Relaxed structures: Fm-3m NaF(100) on R-3 SbI3(10-11)

10 cells of NaF(100) on 2 of SbI3(10-11), with [01-3] along [1-210]; the film is strained by +3.4% and +0.7% in the plane and −0.5% along its normal. The learned potential PET-MAD placed the film on the substrate, for up to three pairs of terminations. DFT then relaxed up to 6 Å on each side of the interface, with the rest of the substrate held and the rest of the film rigid, and the same atoms of each slab alone.

The interface (80 F, 36 I, 80 Na and 12 Sb atoms), relaxed in r2SCAN+rVV10:
208
Lattice="7.4315 0 0 0 14.4773 0 0 0 50.4" pbc="T T F"
I 2.483 4.489 7.163
I 6.199 11.727 7.163
I 4.872 1.205 8.233
I 1.156 8.444 8.233
Sb 3.454 6.519 8.754
Sb 7.169 13.757 8.754
I 6.118 5.066 9.326
I 2.403 12.304 9.326
I 1.197 1.866 10.361
I 4.913 9.104 10.361
Sb 3.475 0.235 10.76
Sb 7.19 7.474 10.76
I 2.492 5.694 11.248
I 6.208 12.932 11.248
I 4.919 2.458 12.355
I 1.203 9.697 12.355
I 6.228 6.297 13.363
I 2.512 13.535 13.363
I 1.276 3.093 14.4
I 4.992 10.332 14.4
Sb 3.716 1.423 14.899
Sb 0 8.662 14.899
I 2.479 6.952 15.473
I 6.195 14.19 15.473
I 4.952 3.711 16.391
I 1.237 10.95 16.391
Sb 0 2.001 16.965
Sb 3.716 9.24 16.965
I 2.44 0.331 17.464
I 6.156 7.569 17.464
I 1.203 4.366 18.501
I 4.919 11.604 18.501
I 6.259 0.97 19.505
I 2.532 8.201 19.497
I 1.225 12.198 20.527
I 4.931 4.929 20.56
Sb 0.252 3.223 21.11
Sb 3.947 10.448 21.083
I 6.264 8.86 21.414
I 2.55 1.624 21.52
I 1.316 5.644 22.519
I 5.029 12.874 22.517
Sb 0.266 11.437 23.047
Sb 4.016 4.243 23.118
I 2.533 9.5 23.634
I 6.296 2.331 23.713
I 5.048 6.462 24.366
I 1.379 13.51 24.461
F 3.769 3.857 27.248
Na 0.039 0.246 27.334
F 5.26 0.975 27.288
Na 3.038 1.699 27.336
F 0.811 2.41 27.289
Na 6.019 3.147 27.301
Na 1.532 4.593 27.312
F 6.756 5.308 27.339
F 2.28 6.761 27.312
Na 0.062 7.476 27.314
F 5.266 8.21 27.294
Na 3.03 8.93 27.296
F 0.789 9.661 27.262
Na 5.991 10.38 27.339
F 3.774 11.104 27.305
Na 1.553 11.828 27.332
F 6.734 12.538 27.316
Na 4.521 13.273 27.315
Na 4.503 6.024 27.381
F 2.309 14.029 27.357
F 0.056 0.247 29.59
Na 5.26 0.97 29.583
F 3.036 1.702 29.591
Na 0.803 2.417 29.58
F 6.002 3.141 29.575
Na 3.777 3.862 29.58
F 1.555 4.585 29.581
Na 6.755 5.311 29.597
F 4.514 6.033 29.604
Na 2.28 6.764 29.589
F 0.056 7.49 29.583
Na 5.26 8.208 29.587
F 3.03 8.933 29.573
Na 0.803 9.655 29.575
F 6.005 10.376 29.59
Na 3.775 11.105 29.586
F 1.545 11.826 29.588
Na 6.746 12.55 29.593
F 4.521 13.276 29.587
Na 2.291 14.003 29.607
Na 0.059 0.247 31.867
F 5.262 0.971 31.859
Na 3.034 1.697 31.867
F 0.803 2.419 31.857
Na 6.005 3.141 31.861
F 3.778 3.866 31.859
Na 1.55 4.588 31.863
F 6.751 5.313 31.862
Na 4.518 6.037 31.87
F 2.287 6.762 31.86
Na 0.059 7.487 31.864
F 5.26 8.209 31.86
Na 3.032 8.933 31.861
F 0.804 9.656 31.856
Na 6.006 10.379 31.866
F 3.776 11.104 31.859
Na 1.546 11.826 31.866
F 6.749 12.552 31.863
Na 4.521 13.276 31.866
F 2.29 14.001 31.866
F 0.061 0.246 34.137
Na 5.263 0.97 34.137
F 3.033 1.694 34.137
Na 0.804 2.418 34.137
F 6.006 3.142 34.137
Na 3.776 3.866 34.137
F 1.547 4.59 34.137
Na 6.749 5.313 34.137
F 4.519 6.037 34.137
Na 2.29 6.761 34.137
F 0.061 7.485 34.137
Na 5.263 8.209 34.137
F 3.033 8.933 34.137
Na 0.804 9.657 34.137
F 6.006 10.38 34.137
Na 3.776 11.104 34.137
F 1.547 11.828 34.137
Na 6.749 12.552 34.137
F 4.519 13.276 34.137
Na 2.29 14 34.137
Na 0.061 0.246 36.399
F 5.263 0.97 36.399
Na 3.033 1.694 36.399
F 0.804 2.418 36.399
Na 6.006 3.142 36.399
F 3.776 3.866 36.399
Na 1.547 4.59 36.399
F 6.749 5.313 36.399
Na 4.519 6.037 36.399
F 2.29 6.761 36.399
Na 0.061 7.485 36.399
F 5.263 8.209 36.399
Na 3.033 8.933 36.399
F 0.804 9.657 36.399
Na 6.006 10.38 36.399
F 3.776 11.104 36.399
Na 1.547 11.828 36.399
F 6.749 12.552 36.399
Na 4.519 13.276 36.399
F 2.29 14 36.399
F 0.061 0.246 38.661
Na 5.263 0.97 38.661
F 3.033 1.694 38.661
Na 0.804 2.418 38.661
F 6.006 3.142 38.661
Na 3.776 3.866 38.661
F 1.547 4.59 38.661
Na 6.749 5.313 38.661
F 4.519 6.037 38.661
Na 2.29 6.761 38.661
F 0.061 7.485 38.661
Na 5.263 8.209 38.661
F 3.033 8.933 38.661
Na 0.804 9.657 38.661
F 6.006 10.38 38.661
Na 3.776 11.104 38.661
F 1.547 11.828 38.661
Na 6.749 12.552 38.661
F 4.519 13.276 38.661
Na 2.29 14 38.661
Na 0.067 0.243 40.94
F 5.268 0.967 40.936
Na 3.039 1.69 40.94
F 0.809 2.414 40.936
Na 6.012 3.138 40.94
F 3.781 3.862 40.936
Na 1.553 4.586 40.94
F 6.754 5.31 40.936
Na 4.526 6.034 40.94
F 2.295 6.757 40.936
Na 0.067 7.481 40.94
F 5.268 8.205 40.936
Na 3.039 8.929 40.94
F 0.809 9.653 40.936
Na 6.012 10.377 40.94
F 3.781 11.101 40.936
Na 1.553 11.824 40.94
F 6.754 12.548 40.936
Na 4.526 13.272 40.94
F 2.295 13.996 40.936
F 0.06 0.247 43.232
Na 5.262 0.972 43.202
F 3.033 1.695 43.232
Na 0.803 2.42 43.202
F 6.005 3.143 43.232
Na 3.776 3.867 43.202
F 1.547 4.59 43.232
Na 6.748 5.315 43.202
F 4.519 6.038 43.232
Na 2.289 6.763 43.202
F 0.06 7.486 43.232
Na 5.262 8.21 43.202
F 3.033 8.934 43.232
Na 0.803 9.658 43.202
F 6.005 10.381 43.232
Na 3.776 11.106 43.202
F 1.547 11.829 43.232
Na 6.748 12.554 43.202
F 4.519 13.277 43.232
Na 2.289 14.001 43.202

The strained slab of Fm-3m NaF(100) alone (80 F and 80 Na atoms), relaxed in r2SCAN+rVV10:
160
Lattice="7.4315 0 0 0 14.4773 0 0 0 30.24" pbc="T T F"
Na 0.06 0.247 7.181
F 5.264 0.971 7.164
Na 3.036 1.694 7.181
F 0.805 2.419 7.164
Na 6.009 3.142 7.18
F 3.778 3.866 7.165
Na 1.546 4.59 7.18
F 6.75 5.314 7.163
Na 4.519 6.037 7.182
F 2.292 6.761 7.164
Na 0.062 7.485 7.179
F 5.263 8.209 7.164
Na 3.035 8.932 7.18
F 0.805 9.656 7.163
Na 6.006 10.38 7.181
F 3.778 11.104 7.163
Na 1.548 11.828 7.18
F 6.75 12.553 7.163
Na 4.521 13.275 7.18
F 2.291 13.999 7.163
F 0.062 0.247 9.448
Na 5.265 0.97 9.445
F 3.034 1.694 9.448
Na 0.806 2.418 9.444
F 6.008 3.142 9.448
Na 3.779 3.866 9.444
F 1.548 4.59 9.448
Na 6.752 5.313 9.446
F 4.521 6.038 9.449
Na 2.291 6.762 9.445
F 0.063 7.485 9.448
Na 5.265 8.209 9.445
F 3.034 8.934 9.449
Na 0.806 9.656 9.444
F 6.007 10.381 9.447
Na 3.778 11.105 9.444
F 1.548 11.829 9.448
Na 6.752 12.552 9.444
F 4.521 13.276 9.447
Na 2.292 14 9.445
Na 0.062 0.247 11.724
F 5.264 0.971 11.722
Na 3.035 1.695 11.723
F 0.806 2.419 11.722
Na 6.007 3.142 11.722
F 3.778 3.866 11.722
Na 1.548 4.589 11.723
F 6.75 5.314 11.723
Na 4.52 6.039 11.724
F 2.291 6.762 11.723
Na 0.061 7.485 11.723
F 5.265 8.21 11.723
Na 3.034 8.935 11.723
F 0.805 9.658 11.722
Na 6.008 10.381 11.723
F 3.778 11.106 11.722
Na 1.548 11.829 11.723
F 6.75 12.553 11.722
Na 4.521 13.276 11.723
F 2.292 14.001 11.722
F 0.064 0.248 13.997
Na 5.266 0.972 13.997
F 3.036 1.695 13.997
Na 0.807 2.419 13.997
F 6.009 3.143 13.997
Na 3.779 3.867 13.997
F 1.55 4.591 13.997
Na 6.752 5.315 13.997
F 4.522 6.039 13.997
Na 2.293 6.762 13.997
F 0.064 7.486 13.997
Na 5.266 8.21 13.997
F 3.036 8.934 13.997
Na 0.807 9.658 13.997
F 6.009 10.382 13.997
Na 3.779 11.106 13.997
F 1.55 11.829 13.997
Na 6.752 12.553 13.997
F 4.522 13.277 13.997
Na 2.293 14.001 13.997
Na 0.064 0.248 16.259
F 5.266 0.972 16.259
Na 3.036 1.695 16.259
F 0.807 2.419 16.259
Na 6.009 3.143 16.259
F 3.779 3.867 16.259
Na 1.55 4.591 16.259
F 6.752 5.315 16.259
Na 4.522 6.039 16.259
F 2.293 6.762 16.259
Na 0.064 7.486 16.259
F 5.266 8.21 16.259
Na 3.036 8.934 16.259
F 0.807 9.658 16.259
Na 6.009 10.382 16.259
F 3.779 11.106 16.259
Na 1.55 11.829 16.259
F 6.752 12.553 16.259
Na 4.522 13.277 16.259
F 2.293 14.001 16.259
F 0.064 0.248 18.521
Na 5.266 0.972 18.521
F 3.036 1.695 18.521
Na 0.807 2.419 18.521
F 6.009 3.143 18.521
Na 3.779 3.867 18.521
F 1.55 4.591 18.521
Na 6.752 5.315 18.521
F 4.522 6.039 18.521
Na 2.293 6.762 18.521
F 0.064 7.486 18.521
Na 5.266 8.21 18.521
F 3.036 8.934 18.521
Na 0.807 9.658 18.521
F 6.009 10.382 18.521
Na 3.779 11.106 18.521
F 1.55 11.829 18.521
Na 6.752 12.553 18.521
F 4.522 13.277 18.521
Na 2.293 14.001 18.521
Na 0.07 0.244 20.8
F 5.271 0.968 20.796
Na 3.042 1.692 20.8
F 0.812 2.416 20.796
Na 6.015 3.139 20.8
F 3.784 3.863 20.796
Na 1.556 4.587 20.8
F 6.757 5.311 20.796
Na 4.529 6.035 20.8
F 2.298 6.759 20.796
Na 0.07 7.482 20.8
F 5.271 8.207 20.796
Na 3.042 8.93 20.8
F 0.812 9.654 20.796
Na 6.015 10.378 20.8
F 3.784 11.102 20.796
Na 1.556 11.826 20.8
F 6.757 12.55 20.796
Na 4.529 13.274 20.8
F 2.298 13.997 20.796
F 0.063 0.249 23.093
Na 5.265 0.973 23.062
F 3.036 1.696 23.093
Na 0.806 2.421 23.062
F 6.008 3.144 23.093
Na 3.779 3.869 23.062
F 1.55 4.592 23.093
Na 6.751 5.316 23.062
F 4.522 6.04 23.093
Na 2.292 6.764 23.062
F 0.063 7.487 23.093
Na 5.265 8.212 23.062
F 3.036 8.935 23.093
Na 0.806 9.66 23.062
F 6.008 10.383 23.093
Na 3.779 11.107 23.062
F 1.55 11.83 23.093
Na 6.751 12.555 23.062
F 4.522 13.278 23.093
Na 2.292 14.003 23.062

The interface (80 F, 36 I, 80 Na and 12 Sb atoms), relaxed in r2SCAN+rVV10:
208
Lattice="7.4315 0 0 0 14.4773 0 0 0 51.2" pbc="T T F"
I 1.231 0.634 6.54
I 4.947 7.873 6.54
I 5.016 1.2 8.607
I 1.3 8.438 8.607
Sb 3.906 7 8.931
Sb 0.19 14.238 8.931
I 6.288 5.059 9.633
I 2.572 12.298 9.633
I 1.198 1.8 10.553
I 4.914 9.038 10.553
Sb 0.161 7.197 11.199
Sb 3.877 14.436 11.199
I 2.444 5.616 11.738
I 6.16 12.854 11.738
I 4.919 2.458 12.715
I 1.203 9.697 12.715
I 6.228 6.297 13.723
I 2.512 13.535 13.723
I 1.276 3.093 14.76
I 4.992 10.332 14.76
Sb 3.716 1.423 15.259
Sb 0 8.662 15.259
I 2.479 6.952 15.833
I 6.195 14.19 15.833
I 4.952 3.711 16.751
I 1.237 10.95 16.751
Sb 0 2.001 17.325
Sb 3.716 9.24 17.325
I 2.44 0.331 17.823
I 6.156 7.569 17.823
I 1.203 4.366 18.861
I 4.919 11.604 18.861
I 2.506 8.18 19.839
I 6.217 0.942 19.857
I 4.992 5.012 20.762
I 1.266 12.258 20.92
Sb 7.264 3.43 21.363
Sb 3.566 10.672 21.365
I 6.282 8.82 21.796
I 2.515 1.595 21.998
I 1.132 5.585 22.925
I 4.889 12.732 23.009
Sb 3.532 3.675 23.565
Sb 7.23 10.662 23.655
I 2.415 9.315 23.945
I 6.116 2.225 23.978
I 6.075 9.398 25.814
I 2.531 2.854 25.983
F 5.142 1.155 28.735
F 6.646 4.051 28.727
F 3.671 5.5 28.728
Na 5.907 6.223 28.733
F 0.699 6.954 28.734
Na 2.922 7.672 28.733
F 5.163 8.402 28.692
F 2.2 9.847 28.732
F 3.67 12.737 28.733
F 0.694 14.187 28.717
Na 2.928 0.41 28.757
Na 7.351 1.869 28.754
F 2.146 2.583 28.785
Na 4.435 3.336 28.752
Na 1.431 4.794 28.753
Na 7.427 9.132 28.769
Na 4.421 10.586 28.76
F 6.654 11.305 28.765
Na 1.443 12.014 28.753
Na 5.896 13.46 28.75
F 2.921 0.428 31.018
Na 5.147 1.154 31.019
F 7.374 1.877 31.016
Na 2.175 2.6 31.037
F 4.409 3.327 31.012
Na 6.642 4.052 31.013
F 1.439 4.776 31.014
Na 3.67 5.5 31.01
F 5.899 6.225 31.002
Na 0.699 6.947 31.015
F 2.931 7.672 31.003
Na 5.159 8.394 31.004
F 7.388 9.118 31.018
Na 2.19 9.843 31.016
F 4.417 10.563 31.015
Na 6.646 11.293 31.027
F 1.445 12.014 31.015
Na 3.671 12.736 31.018
F 5.896 13.463 31.015
Na 0.693 14.184 31.01
Na 2.923 0.427 33.295
F 5.151 1.155 33.289
Na 7.38 1.877 33.294
F 2.18 2.602 33.293
Na 4.412 3.327 33.293
F 6.641 4.051 33.286
Na 1.439 4.775 33.294
F 3.669 5.498 33.284
Na 5.898 6.222 33.288
F 0.697 6.945 33.286
Na 2.927 7.669 33.288
F 5.156 8.392 33.283
Na 7.385 9.116 33.294
F 2.184 9.84 33.287
Na 4.413 10.563 33.293
F 6.642 11.289 33.291
Na 1.44 12.013 33.293
F 3.67 12.735 33.289
Na 5.897 13.461 33.293
F 0.695 14.184 33.286
F 2.925 0.43 35.564
Na 5.155 1.154 35.564
F 7.384 1.878 35.564
Na 2.182 2.602 35.564
F 4.412 3.326 35.564
Na 6.641 4.05 35.564
F 1.439 4.774 35.564
Na 3.668 5.497 35.564
F 5.898 6.221 35.564
Na 0.696 6.945 35.564
F 2.925 7.669 35.564
Na 5.155 8.393 35.564
F 7.384 9.117 35.564
Na 2.182 9.841 35.564
F 4.412 10.564 35.564
Na 6.641 11.288 35.564
F 1.439 12.012 35.564
Na 3.668 12.736 35.564
F 5.898 13.46 35.564
Na 0.696 14.184 35.564
Na 2.925 0.43 37.826
F 5.155 1.154 37.826
Na 7.384 1.878 37.826
F 2.182 2.602 37.826
Na 4.412 3.326 37.826
F 6.641 4.05 37.826
Na 1.439 4.774 37.826
F 3.668 5.497 37.826
Na 5.898 6.221 37.826
F 0.696 6.945 37.826
Na 2.925 7.669 37.826
F 5.155 8.393 37.826
Na 7.384 9.117 37.826
F 2.182 9.841 37.826
Na 4.412 10.564 37.826
F 6.641 11.288 37.826
Na 1.439 12.012 37.826
F 3.668 12.736 37.826
Na 5.898 13.46 37.826
F 0.696 14.184 37.826
F 2.925 0.43 40.088
Na 5.155 1.154 40.088
F 7.384 1.878 40.088
Na 2.182 2.602 40.088
F 4.412 3.326 40.088
Na 6.641 4.05 40.088
F 1.439 4.774 40.088
Na 3.668 5.497 40.088
F 5.898 6.221 40.088
Na 0.696 6.945 40.088
F 2.925 7.669 40.088
Na 5.155 8.393 40.088
F 7.384 9.117 40.088
Na 2.182 9.841 40.088
F 4.412 10.564 40.088
Na 6.641 11.288 40.088
F 1.439 12.012 40.088
Na 3.668 12.736 40.088
F 5.898 13.46 40.088
Na 0.696 14.184 40.088
Na 2.931 0.434 42.367
F 5.16 1.158 42.363
Na 7.39 1.882 42.367
F 2.187 2.606 42.363
Na 4.418 3.329 42.367
F 6.646 4.053 42.363
Na 1.445 4.777 42.367
F 3.673 5.501 42.363
Na 5.904 6.225 42.367
F 0.701 6.949 42.363
Na 2.931 7.673 42.367
F 5.16 8.396 42.363
Na 7.39 9.12 42.367
F 2.187 9.844 42.363
Na 4.418 10.568 42.367
F 6.646 11.292 42.363
Na 1.445 12.016 42.367
F 3.673 12.74 42.363
Na 5.904 13.464 42.367
F 0.701 14.187 42.363
Na 5.154 1.153 44.629
Na 2.181 2.6 44.629
Na 6.64 4.048 44.629
Na 3.667 5.496 44.629
Na 0.695 6.943 44.629
Na 5.154 8.391 44.629
Na 2.181 9.839 44.629
Na 6.64 11.287 44.629
Na 3.667 12.734 44.629
Na 0.695 14.182 44.629
F 2.925 0.429 44.66
F 7.384 1.877 44.66
F 4.411 3.325 44.66
F 1.439 4.773 44.66
F 5.897 6.22 44.66
F 2.925 7.668 44.66
F 7.384 9.116 44.66
F 4.411 10.563 44.66
F 1.439 12.011 44.66
F 5.897 13.459 44.66
